Relaxed structures from a DFT study of interstitial H in amorphous In-Ga-Zn oxide (In:Ga:Zn = 2:2:1)

They can include metastable forms and reference structures, such as a clean host or a free molecule. Learned potentials proposed many of the starting structures, and made any amorphous part.

A periodic cell (Ga28HIn28O98Zn14, charge +1), relaxed in HSE06:
169
Lattice="12.8371 0 0 0 12.8371 0 0 0 12.8371" pbc="T T T"
O 6.823 9.36 0.06
O 6.257 1.51 0.179
O 0.266 0.114 0.431
O 4.718 11.444 0.388
Ga 7.824 0.595 0.469
O 9.226 1.725 0.575
In 5.751 3.542 0.63
O 2.535 4.985 0.581
Ga 11.582 11.908 0.616
O 6.704 6.56 0.714
Ga 11.182 8.747 0.708
Ga 1.314 9.94 0.821
Ga 2.618 3.175 1.099
In 1.03 6.41 1.114
In 8.204 10.569 1.133
O 9.443 8.897 1.247
O 9.478 4.906 1.253
O 2.007 8.331 1.271
O 12.331 10.207 1.275
O 3.28 0.772 1.525
O 12.575 4.638 1.512
O 11.96 7.378 1.662
In 5.574 8.08 1.651
Ga 7.859 5.609 1.772
O 2.131 11.273 1.808
Ga 1.422 0.353 1.895
O 10.301 12.014 1.871
O 7.417 12.354 1.932
Zn 10.99 5.747 2.031
O 7.135 3.894 2.099
Ga 3.953 11.201 2.076
In 9.328 2.975 2.205
O 1.455 2.358 2.335
O 4.221 3.444 2.347
O 11.277 2.369 2.616
O 4.292 6.708 2.786
O 7.213 9.393 2.755
O 4.409 9.498 2.763
Ga 12.811 3.329 2.856
In 4.367 1.358 3.187
O 1.252 6.56 3.229
In 2.721 8.122 3.239
Zn 12.364 10.68 3.25
O 7.897 6.645 3.255
In 9.018 8.356 3.323
O 0.271 12.785 3.291
In 10.886 0.451 3.385
Ga 4.167 4.999 3.459
Ga 7.447 0.2 3.643
O 4.714 12.021 3.578
O 8.956 1.263 3.732
O 6.317 1.717 3.732
O 10.894 9.209 3.695
O 10.614 6.303 3.899
O 0.844 9.395 3.943
In 12.335 7.649 3.982
Ga 6.897 3.492 4.075
O 8.767 3.91 4.07
In 5.965 10.182 4.253
O 5.746 4.866 4.416
O 12.8 3.99 4.575
O 2.909 4.551 4.72
Zn 6.634 6.551 4.729
O 11.348 11.659 4.698
O 7.407 11.616 4.802
Zn 1.254 5.518 4.935
O 3.392 1.207 4.959
Ga 9.722 5.225 5.065
O 5.906 8.219 5.216
O 2.885 8.475 5.29
In 0.35 0.038 5.421
Ga 10.488 10.094 5.359
O 11.215 1.359 5.481
Zn 9.133 2.328 5.476
O 9.005 8.848 5.465
Ga 1.428 9.634 5.681
O 0.43 7.021 5.764
O 1.873 11.513 5.811
In 2.673 2.888 5.906
In 3.916 12.297 5.938
Ga 12.145 2.983 6.026
O 7.099 3.089 5.988
O 8.186 5.994 6.06
O 0.891 1.904 6.169
O 10.326 3.857 6.196
Ga 4.438 8.562 6.199
O 4.753 10.424 6.237
O 11.93 9.439 6.337
Ga 9.115 7.542 6.73
O 5.851 0.099 6.81
Ga 10.536 0.188 6.817
O 8.677 0.896 6.812
O 9.745 11.273 6.773
O 10.691 6.588 6.866
In 7.662 11.792 6.915
Ga 6.09 1.865 6.969
O 4.348 2.446 7.313
O 12.353 12.293 7.402
In 7.356 4.584 7.497
In 12.448 7.709 7.515
O 1.468 9.567 7.541
O 2.425 4.188 7.635
O 12.443 3.771 7.734
Zn 11.287 10.477 7.911
O 4.209 8.173 7.983
Zn 1.416 11.536 7.993
In 10.775 4.9 8.137
O 5.505 5.297 8.119
O 6.784 10.275 8.082
O 3.386 12.213 8.153
O 10.76 1.295 8.337
Ga 4.151 4.082 8.257
O 6.881 2.566 8.525
O 8.797 7.936 8.451
Ga 2.465 8.476 8.649
In 4.728 10.49 8.593
Ga 1.096 3.48 8.746
O 8.899 4.515 8.842
O 1.249 7.162 8.822
In 8.791 1.59 8.89
O 11.691 8.944 9.099
Ga 7.577 9.088 9.211
Ga 11.875 0.161 9.319
In 3.523 1.148 9.332
O 1.524 1.805 9.367
Zn 5.055 6.801 9.381
O 10.805 11.473 9.528
O 8.272 12.45 9.482
O 11.611 6.204 9.575
O 3.134 9.723 9.807
O 0.595 11.913 9.847
O 4.122 3.26 9.909
O 6.398 7.968 10.102
In 10.228 7.75 10.185
O 1.077 4.515 10.287
Ga 0.5 6.284 10.265
O 5.344 0.842 10.478
In 6.253 2.691 10.547
O 5.5 10.819 10.529
O 3.687 6.223 10.596
O 8.761 9.568 10.561
Zn 6.713 12.271 10.553
O 8.534 2.485 10.734
Ga 9.341 11.363 10.734
Zn 8.538 4.598 10.844
In 12.222 10.184 10.78
Zn 2.328 11.166 10.778
O 11.73 1.184 10.904
O 2.822 0.148 11.213
O 8.946 6.464 11.247
In 0.904 1.035 11.392
In 2.944 4.42 11.364
Zn 10.197 2.072 11.734
O 6.646 4.302 11.706
O 11.401 8.486 11.771
O 10.866 3.947 11.932
O 1.137 6.88 11.858
Zn 2.982 7.555 11.873
In 7.41 7.619 11.886
O 1.178 10.114 11.867
O 10.775 11.212 12.006
Ga 5.243 10.015 12.125
O 8.066 11.971 12.158
O 1.379 2.781 12.408
In 4.395 0.614 12.517
Zn 12.647 3.786 12.544
O 3.983 2.862 12.579
H 10.372 4.409 12.641
O 4.405 8.496 12.673

A periodic cell (Ga28HIn28O98Zn14, charge +1), relaxed in r2SCAN:
169
Lattice="12.8371 0 0 0 12.8371 0 0 0 12.8371" pbc="T T T"
O 6.762 9.432 0.1
O 6.201 1.485 0.27
O 4.632 11.414 0.342
O 0.285 0.073 0.403
Ga 7.822 0.616 0.389
O 9.221 1.736 0.587
O 2.565 5.007 0.614
Ga 11.159 8.758 0.648
Ga 11.536 11.953 0.562
In 5.706 3.508 0.674
O 6.67 6.617 0.669
Ga 1.26 10.036 0.905
Ga 2.559 3.187 1.098
In 1.007 6.376 1.064
O 9.396 8.846 1.143
In 8.24 10.62 1.148
O 9.322 4.963 1.18
O 1.957 8.374 1.23
O 12.283 10.237 1.251
O 3.256 0.776 1.511
O 12.489 4.647 1.454
O 11.93 7.373 1.6
In 5.53 8.113 1.601
Ga 7.717 5.638 1.815
O 10.243 12.004 1.822
Ga 1.406 0.377 1.894
Zn 10.896 5.761 1.906
O 2.119 11.303 1.89
O 7.403 12.39 1.904
Ga 3.961 11.206 2.073
In 9.273 2.998 2.2
O 7.07 3.909 2.166
O 1.417 2.365 2.334
O 4.192 3.438 2.348
O 11.237 2.375 2.568
O 4.39 9.493 2.748
Ga 12.758 3.349 2.807
O 4.27 6.714 2.755
O 7.249 9.44 2.765
In 4.379 1.352 3.161
O 1.235 6.546 3.174
In 2.695 8.124 3.232
Zn 12.344 10.687 3.233
O 7.784 6.675 3.282
In 9.002 8.324 3.303
O 0.227 12.798 3.257
In 10.859 0.45 3.358
Ga 4.154 5.01 3.438
Ga 7.446 0.19 3.641
O 10.867 9.21 3.639
O 4.739 12.017 3.57
O 8.948 1.273 3.732
O 6.313 1.709 3.758
O 10.547 6.311 3.817
In 12.303 7.624 3.906
O 0.827 9.375 3.875
Ga 6.874 3.491 4.115
O 8.754 3.937 4.077
In 6.004 10.188 4.286
O 12.772 4.006 4.524
O 5.695 4.851 4.463
O 2.881 4.558 4.677
O 11.335 11.637 4.664
Zn 6.595 6.521 4.807
O 7.439 11.634 4.846
O 3.39 1.202 4.94
Zn 1.236 5.504 4.891
Ga 9.771 5.226 5.083
O 5.875 8.208 5.218
O 2.814 8.447 5.302
Ga 10.501 10.072 5.337
In 0.37 0.06 5.391
O 11.277 1.323 5.446
Zn 9.131 2.336 5.458
O 9.039 8.809 5.478
O 0.387 6.983 5.708
Ga 1.318 9.616 5.674
O 1.859 11.491 5.753
In 2.712 2.904 5.892
In 3.904 12.287 5.921
O 7.089 3.046 5.997
Ga 12.171 2.983 5.987
O 10.373 3.805 6.144
O 8.169 5.952 6.08
O 0.923 1.923 6.167
Ga 4.388 8.558 6.175
O 4.725 10.412 6.225
O 12.03 9.418 6.259
Ga 9.103 7.495 6.735
Ga 10.559 0.182 6.791
O 8.723 0.903 6.78
O 10.661 6.482 6.83
O 9.808 11.241 6.767
O 5.849 0.043 6.869
Ga 6.09 1.815 6.985
In 7.717 11.783 7.022
O 4.338 2.392 7.355
O 12.407 12.264 7.397
In 7.424 4.508 7.541
In 12.441 7.619 7.492
O 1.508 9.597 7.547
O 2.509 4.231 7.606
O 12.524 3.815 7.675
Zn 11.371 10.47 7.859
O 4.226 8.165 7.98
O 6.782 10.132 7.989
Zn 1.446 11.547 7.967
O 5.563 5.313 8.074
In 10.786 4.784 8.18
O 3.376 12.208 8.155
O 10.826 1.286 8.307
Ga 4.226 4.072 8.264
O 6.823 2.555 8.543
O 8.796 7.837 8.475
Ga 2.484 8.502 8.644
In 4.761 10.502 8.568
Ga 1.167 3.494 8.686
In 8.842 1.681 8.832
O 9.012 4.002 8.754
O 1.308 7.149 8.787
O 11.723 8.93 9.033
Zn 5.203 6.853 9.245
Ga 7.595 9.056 9.197
Ga 11.897 0.13 9.303
In 3.585 1.189 9.317
O 8.252 12.3 9.256
O 1.561 1.826 9.352
O 11.655 6.216 9.485
O 10.823 11.438 9.498
O 3.164 9.695 9.867
O 0.618 11.836 9.856
O 4.189 3.354 9.956
O 1.187 4.563 10.2
Ga 0.524 6.286 10.22
In 10.279 7.757 10.158
O 6.424 7.996 10.16
O 5.357 0.901 10.505
O 5.543 10.897 10.483
Zn 6.773 12.388 10.469
In 6.423 2.724 10.618
O 8.78 9.53 10.564
O 3.992 6.214 10.701
In 12.264 10.193 10.746
Zn 2.355 11.208 10.748
Ga 9.33 11.355 10.665
O 8.361 1.8 10.826
O 11.729 1.073 10.917
O 2.799 0.18 11.198
In 0.905 1.117 11.392
In 2.923 4.445 11.4
O 9.063 6.572 11.361
H 4.332 6.738 11.451
Zn 10.135 1.998 11.661
O 10.712 3.839 11.666
O 11.517 8.476 11.727
O 1.198 6.87 11.8
O 6.96 4.2 11.939
Zn 9.004 4.717 11.918
In 7.561 7.78 11.946
O 1.321 9.999 11.893
Zn 2.525 8.272 12.003
Ga 5.226 10.03 12.041
O 10.762 11.154 11.983
O 8.076 11.964 12.097
O 1.233 2.89 12.426
In 4.387 0.604 12.497
Zn 12.354 3.735 12.503
O 4.355 8.479 12.521
O 3.917 2.858 12.579

A periodic cell (Ga28HIn28O98Zn14, charge +1), relaxed in HSE06:
169
Lattice="12.8371 0 0 0 12.8371 0 0 0 12.8371" pbc="T T T"
O 6.734 9.395 0.074
O 6.187 1.448 0.309
O 4.626 11.408 0.334
O 0.307 0.081 0.4
Ga 7.818 0.597 0.413
O 9.192 1.744 0.593
O 2.556 5.017 0.595
Ga 11.555 11.966 0.552
In 5.716 3.469 0.684
O 6.672 6.627 0.694
Ga 11.151 8.764 0.657
Ga 1.252 10.033 0.895
Ga 2.564 3.212 1.095
In 0.996 6.377 1.068
In 8.175 10.585 1.117
O 9.319 4.962 1.203
O 1.946 8.372 1.228
O 9.402 8.894 1.179
O 12.282 10.237 1.238
O 3.279 0.728 1.544
O 12.501 4.651 1.464
O 11.921 7.376 1.598
In 5.476 8.098 1.566
Ga 7.717 5.641 1.834
O 10.313 12.05 1.838
Ga 1.413 0.373 1.899
Zn 10.902 5.759 1.926
O 2.108 11.293 1.88
O 7.441 12.362 1.92
Ga 3.945 11.214 2.064
In 9.274 2.992 2.2
O 7.063 3.918 2.165
O 1.424 2.367 2.303
O 4.193 3.437 2.354
O 11.235 2.402 2.589
O 4.255 6.708 2.745
O 4.376 9.487 2.712
Ga 12.773 3.348 2.809
O 7.226 9.437 2.755
In 4.397 1.341 3.166
O 1.23 6.56 3.169
In 2.689 8.122 3.218
Zn 12.313 10.685 3.22
O 7.853 6.672 3.3
In 8.984 8.37 3.306
O 0.248 12.825 3.277
In 10.887 0.471 3.367
Ga 4.166 5.008 3.446
Ga 7.471 0.182 3.649
O 4.733 11.991 3.571
O 8.966 1.264 3.74
O 6.33 1.7 3.73
O 10.863 9.199 3.655
O 10.597 6.277 3.837
In 12.305 7.63 3.917
O 0.814 9.384 3.875
Ga 6.87 3.483 4.113
O 8.744 3.916 4.071
In 5.985 10.198 4.261
O 5.722 4.873 4.444
O 12.823 3.985 4.527
O 2.904 4.562 4.696
O 11.341 11.643 4.663
Zn 6.624 6.547 4.797
Zn 1.246 5.513 4.885
O 7.411 11.631 4.853
O 3.457 1.22 4.962
Ga 9.752 5.209 5.05
O 5.87 8.231 5.197
O 2.837 8.482 5.264
Ga 10.502 10.08 5.341
In 0.362 0.052 5.401
O 11.28 1.326 5.465
Zn 9.152 2.33 5.461
O 9.048 8.806 5.482
Ga 1.351 9.637 5.645
O 0.404 7.005 5.705
O 1.869 11.51 5.758
In 2.718 2.901 5.891
In 3.911 12.299 5.943
O 7.071 3.043 5.996
Ga 12.188 2.982 5.984
O 0.94 1.913 6.149
O 10.397 3.824 6.117
O 8.202 5.95 6.085
Ga 4.393 8.57 6.169
O 12.004 9.429 6.27
O 4.708 10.421 6.256
Ga 9.135 7.495 6.74
Ga 10.562 0.183 6.806
O 8.724 0.909 6.792
O 9.797 11.255 6.758
O 5.858 0.045 6.882
O 10.699 6.517 6.882
Ga 6.089 1.816 7
In 7.717 11.789 7.022
O 4.34 2.381 7.374
O 12.402 12.267 7.395
In 7.431 4.499 7.526
In 12.457 7.663 7.476
O 1.496 9.584 7.512
O 2.519 4.211 7.603
O 12.521 3.79 7.684
O 4.2 8.119 7.949
Zn 11.355 10.468 7.865
O 6.776 10.152 8.001
Zn 1.443 11.538 7.958
O 5.577 5.284 8.074
In 10.804 4.803 8.165
O 3.378 12.232 8.159
O 10.816 1.263 8.329
Ga 4.232 4.056 8.27
O 6.83 2.56 8.547
O 8.796 7.847 8.471
Ga 2.481 8.504 8.613
In 4.761 10.535 8.56
Ga 1.174 3.494 8.687
O 9.034 3.995 8.695
In 8.845 1.685 8.829
O 1.277 7.18 8.802
O 11.712 8.919 9.045
Zn 5.184 6.839 9.219
Ga 7.594 9.058 9.189
Ga 11.891 0.113 9.319
In 3.584 1.194 9.333
O 8.251 12.301 9.271
O 1.576 1.836 9.368
O 11.626 6.179 9.548
O 10.816 11.428 9.498
O 3.161 9.726 9.802
O 0.606 11.808 9.84
O 4.188 3.35 9.964
O 6.417 7.981 10.128
O 1.214 4.579 10.183
Ga 0.509 6.283 10.22
In 10.268 7.746 10.161
O 5.354 0.912 10.524
O 5.529 10.899 10.48
Zn 6.767 12.386 10.476
In 6.432 2.719 10.611
O 8.766 9.53 10.557
O 3.987 6.199 10.693
In 12.246 10.184 10.745
Zn 2.334 11.208 10.736
Ga 9.323 11.346 10.663
O 8.365 1.808 10.811
O 11.749 1.069 10.922
O 2.793 0.181 11.204
In 0.914 1.135 11.397
In 2.925 4.434 11.397
O 9.033 6.577 11.361
H 4.302 6.751 11.427
Zn 10.131 1.989 11.665
O 10.706 3.821 11.707
O 11.475 8.496 11.732
O 1.161 6.864 11.81
O 6.939 4.173 11.949
Zn 9.019 4.729 11.943
In 7.495 7.733 11.913
O 1.315 9.988 11.883
Zn 2.491 8.257 12.014
Ga 5.206 10.029 12.03
O 10.774 11.188 11.968
O 8.069 11.953 12.113
O 1.241 2.905 12.41
In 4.375 0.601 12.505
Zn 12.359 3.743 12.521
O 4.335 8.472 12.489
O 3.917 2.85 12.598

A periodic cell (Ga28HIn28O98Zn14, charge +1), relaxed in r2SCAN:
169
Lattice="12.8371 0 0 0 12.8371 0 0 0 12.8371" pbc="T T T"
O 6.276 1.57 0.124
O 6.751 9.339 0.328
O 4.641 11.379 0.308
O 0.356 0.059 0.418
Ga 7.837 0.625 0.451
O 9.272 1.715 0.584
O 2.636 5.013 0.585
Ga 11.593 11.955 0.564
In 5.626 3.561 0.707
Ga 11.197 8.792 0.679
O 6.388 6.353 0.78
Ga 1.325 10.004 0.878
Ga 2.559 3.198 1.073
In 1.08 6.394 1.066
In 8.238 10.567 1.14
O 9.388 5.036 1.198
O 2.073 8.361 1.182
O 12.354 10.242 1.243
O 9.495 8.892 1.289
O 12.544 4.679 1.438
O 3.319 0.716 1.546
O 12.008 7.41 1.624
Ga 7.744 5.59 1.757
O 10.329 12.037 1.844
Ga 1.469 0.337 1.916
Zn 10.952 5.815 1.899
In 5.929 8.102 1.913
O 2.179 11.262 1.888
O 7.426 12.399 1.928
In 9.331 3.064 2.148
O 7.145 3.825 2.102
Ga 4.031 11.193 2.073
O 1.458 2.364 2.327
O 4.201 3.449 2.371
O 11.275 2.409 2.552
Ga 12.804 3.368 2.785
O 4.506 9.496 2.756
O 4.361 6.748 2.879
O 7.387 9.536 2.925
O 7.604 6.84 3.09
In 4.395 1.352 3.192
O 1.301 6.585 3.174
In 2.792 8.155 3.186
Zn 12.348 10.733 3.229
O 0.269 12.808 3.27
In 10.883 0.5 3.363
In 9.094 8.315 3.364
Ga 4.186 5.028 3.469
O 4.792 12.027 3.576
Ga 7.489 0.225 3.66
O 8.968 1.343 3.719
O 10.931 9.271 3.7
O 6.325 1.718 3.788
O 10.483 6.435 3.805
In 12.361 7.681 3.891
O 0.856 9.43 3.853
O 8.784 4.022 4.038
Ga 6.936 3.485 4.088
In 6.059 10.279 4.349
O 5.763 4.839 4.434
O 12.772 4.063 4.495
O 2.906 4.575 4.701
O 11.353 11.712 4.695
Zn 6.599 6.535 4.779
O 3.351 1.172 4.93
Zn 1.271 5.548 4.888
O 7.49 11.719 4.908
Ga 9.768 5.299 5.071
O 5.924 8.239 5.222
O 2.827 8.505 5.254
In 0.368 0.072 5.405
Ga 10.515 10.14 5.363
O 11.236 1.4 5.472
Zn 9.168 2.367 5.465
O 9.057 8.871 5.519
Ga 1.342 9.661 5.644
O 0.389 7.015 5.705
O 1.871 11.522 5.803
In 2.718 2.898 5.874
Ga 12.18 3.031 5.957
O 7.17 3.065 5.991
O 8.176 6.025 6.045
In 3.927 12.318 5.972
O 0.91 1.95 6.125
O 10.369 3.893 6.145
Ga 4.4 8.606 6.105
O 4.777 10.448 6.227
O 12.038 9.506 6.284
Ga 10.567 0.255 6.846
O 8.729 0.958 6.846
O 10.667 6.598 6.804
Ga 9.077 7.571 6.789
O 9.814 11.307 6.804
O 5.88 0.065 6.923
Ga 6.152 1.84 6.987
In 7.735 11.806 7.085
O 4.376 2.379 7.275
O 12.399 12.337 7.422
In 7.429 4.564 7.504
In 12.45 7.724 7.479
O 1.464 9.585 7.526
O 2.484 4.173 7.614
O 12.527 3.831 7.651
O 5.507 5.243 7.903
O 4.154 8.207 7.888
Zn 11.344 10.515 7.896
Zn 1.434 11.532 7.976
In 10.849 4.908 8.095
O 6.826 10.145 8.088
Ga 4.206 4.006 8.24
O 3.394 12.178 8.17
O 10.824 1.346 8.386
O 8.718 7.792 8.536
O 6.861 2.611 8.556
Ga 2.446 8.522 8.633
In 4.793 10.473 8.6
Ga 1.136 3.463 8.699
O 9.031 4.286 8.797
O 1.269 7.168 8.797
In 8.836 1.711 8.911
Zn 4.986 6.796 8.95
O 11.671 8.953 9.05
Ga 11.934 0.156 9.328
In 3.542 1.131 9.325
O 1.488 1.772 9.348
Ga 7.499 8.985 9.375
O 8.271 12.479 9.391
O 11.59 6.255 9.539
O 10.835 11.489 9.522
O 3.169 9.71 9.827
O 4.119 3.197 9.894
O 0.63 11.796 9.85
O 6.308 7.735 10.005
O 1.145 4.549 10.2
Ga 0.479 6.281 10.219
In 10.159 7.816 10.201
O 5.367 0.803 10.483
O 4.017 6.076 10.537
O 8.818 9.602 10.502
O 5.692 10.668 10.525
Zn 6.743 12.259 10.535
In 6.281 2.704 10.627
Ga 9.366 11.377 10.694
O 8.463 2.476 10.826
Zn 9.18 4.428 10.844
In 12.265 10.156 10.757
Zn 2.351 11.179 10.775
O 11.742 0.996 10.997
O 2.807 0.156 11.208
O 8.944 6.332 11.235
In 2.952 4.439 11.344
In 0.926 1.117 11.429
O 10.887 3.827 11.524
O 6.266 4.437 11.747
In 5.74 6.617 11.677
Zn 10.264 2.017 11.776
O 1.195 6.848 11.792
O 11.458 8.432 11.751
Zn 2.626 8.147 11.924
O 1.335 9.925 11.866
O 10.788 11.121 12.015
O 8.099 12.004 12.119
H 9.167 6.375 12.176
Ga 5.35 9.917 12.159
O 1.272 2.905 12.414
Zn 12.461 3.848 12.441
O 4.463 8.307 12.35
In 4.411 0.588 12.508
O 3.886 2.779 12.586

A periodic cell (Ga28HIn28O98Zn14, charge +1), relaxed in HSE06:
169
Lattice="12.8371 0 0 0 12.8371 0 0 0 12.8371" pbc="T T T"
O 6.243 1.504 0.222
O 6.698 9.334 0.328
O 4.618 11.376 0.311
O 0.378 0.065 0.418
Ga 7.829 0.595 0.485
O 9.241 1.712 0.588
O 2.613 5.008 0.568
Ga 11.618 11.965 0.56
In 5.627 3.496 0.715
O 6.432 6.406 0.75
Ga 11.188 8.801 0.688
Ga 1.321 10.006 0.883
Ga 2.554 3.2 1.063
In 1.067 6.394 1.066
In 8.183 10.528 1.124
O 9.387 5.033 1.221
O 2.061 8.36 1.184
O 12.355 10.239 1.233
O 9.49 8.921 1.306
O 12.544 4.693 1.45
O 3.314 0.718 1.563
O 11.998 7.42 1.631
Ga 7.737 5.59 1.743
Ga 1.468 0.341 1.928
Zn 10.948 5.824 1.917
In 5.94 8.092 1.927
O 2.175 11.26 1.888
O 10.424 12.066 1.884
O 7.484 12.358 1.96
In 9.325 3.063 2.138
O 7.135 3.835 2.094
Ga 4.02 11.174 2.069
O 1.447 2.376 2.308
O 4.205 3.436 2.367
O 11.265 2.437 2.568
O 4.502 9.475 2.733
Ga 12.805 3.376 2.787
O 4.374 6.723 2.862
O 7.368 9.516 2.924
O 7.618 6.835 3.085
In 4.418 1.324 3.187
O 1.299 6.605 3.163
In 2.816 8.124 3.159
Zn 12.298 10.753 3.219
O 0.284 12.83 3.297
In 10.907 0.533 3.384
In 9.088 8.323 3.371
Ga 4.202 5.007 3.47
O 4.801 12.002 3.554
Ga 7.513 0.215 3.676
O 8.981 1.336 3.735
O 10.916 9.276 3.71
O 6.342 1.707 3.769
O 10.486 6.446 3.818
In 12.365 7.71 3.894
O 0.831 9.46 3.86
O 8.78 4.008 4.021
Ga 6.94 3.477 4.08
In 6.044 10.282 4.335
O 5.777 4.836 4.433
O 12.791 4.059 4.497
O 2.914 4.572 4.697
O 11.345 11.731 4.715
Zn 6.614 6.54 4.776
O 3.409 1.174 4.937
Zn 1.273 5.556 4.871
O 7.462 11.709 4.919
Ga 9.752 5.285 5.038
O 5.92 8.249 5.206
O 2.866 8.539 5.202
In 0.359 0.064 5.422
Ga 10.498 10.152 5.368
O 11.232 1.412 5.498
Zn 9.182 2.363 5.478
O 9.048 8.867 5.512
Ga 1.408 9.692 5.599
O 0.401 7.04 5.686
O 1.889 11.548 5.816
In 2.729 2.891 5.856
Ga 12.195 3.032 5.955
O 7.187 3.065 5.986
O 8.202 6.023 6.044
In 3.94 12.339 6.011
O 0.925 1.946 6.091
O 10.386 3.917 6.125
Ga 4.411 8.616 6.105
O 4.769 10.459 6.246
O 11.972 9.512 6.311
O 10.703 6.63 6.838
Ga 9.107 7.571 6.782
O 9.787 11.316 6.806
O 5.892 0.074 6.937
Ga 10.562 0.248 6.858
O 8.719 0.951 6.862
Ga 6.167 1.848 6.983
In 7.724 11.8 7.08
O 4.4 2.398 7.24
O 12.389 12.342 7.426
In 7.449 4.557 7.495
In 12.467 7.767 7.451
O 1.452 9.567 7.468
O 2.493 4.152 7.595
O 12.522 3.802 7.661
O 5.534 5.225 7.91
O 4.136 8.161 7.861
Zn 11.309 10.501 7.911
Zn 1.428 11.517 7.971
In 10.87 4.928 8.072
O 6.815 10.162 8.118
Ga 4.216 4 8.216
O 3.403 12.21 8.18
O 10.8 1.314 8.41
O 6.877 2.615 8.549
O 8.735 7.814 8.522
Ga 2.443 8.52 8.586
In 4.791 10.499 8.607
Ga 1.15 3.463 8.694
O 9.053 4.315 8.769
O 1.248 7.191 8.794
In 8.823 1.673 8.923
Zn 5.001 6.786 8.944
O 11.685 8.938 9.072
Ga 11.919 0.132 9.341
In 3.542 1.135 9.359
O 1.507 1.782 9.361
Ga 7.508 8.97 9.369
O 8.268 12.471 9.433
O 10.823 11.47 9.531
O 11.579 6.214 9.581
O 3.144 9.745 9.748
O 0.616 11.77 9.836
O 4.126 3.192 9.87
O 6.314 7.729 10.007
O 1.187 4.564 10.178
Ga 0.479 6.276 10.209
In 10.171 7.806 10.193
O 5.375 0.84 10.52
O 4.041 6.042 10.531
O 8.811 9.589 10.508
O 5.632 10.711 10.539
In 6.28 2.739 10.596
Zn 6.732 12.267 10.565
Ga 9.358 11.359 10.709
O 8.453 2.485 10.806
Zn 9.233 4.434 10.805
In 12.254 10.148 10.766
Zn 2.332 11.178 10.765
O 11.753 0.988 11
O 2.8 0.156 11.21
O 8.96 6.33 11.215
In 2.967 4.429 11.34
In 0.927 1.13 11.43
O 10.883 3.802 11.563
In 5.718 6.623 11.679
Zn 10.248 2.006 11.778
O 6.226 4.413 11.778
O 1.159 6.844 11.796
O 11.426 8.453 11.759
Zn 2.582 8.145 11.938
O 1.334 9.925 11.869
O 10.8 11.148 12.014
O 8.091 11.979 12.15
H 9.161 6.378 12.154
Ga 5.309 9.917 12.152
O 4.426 8.31 12.289
O 1.267 2.907 12.402
In 4.391 0.58 12.521
Zn 12.461 3.852 12.468
O 3.875 2.768 12.584
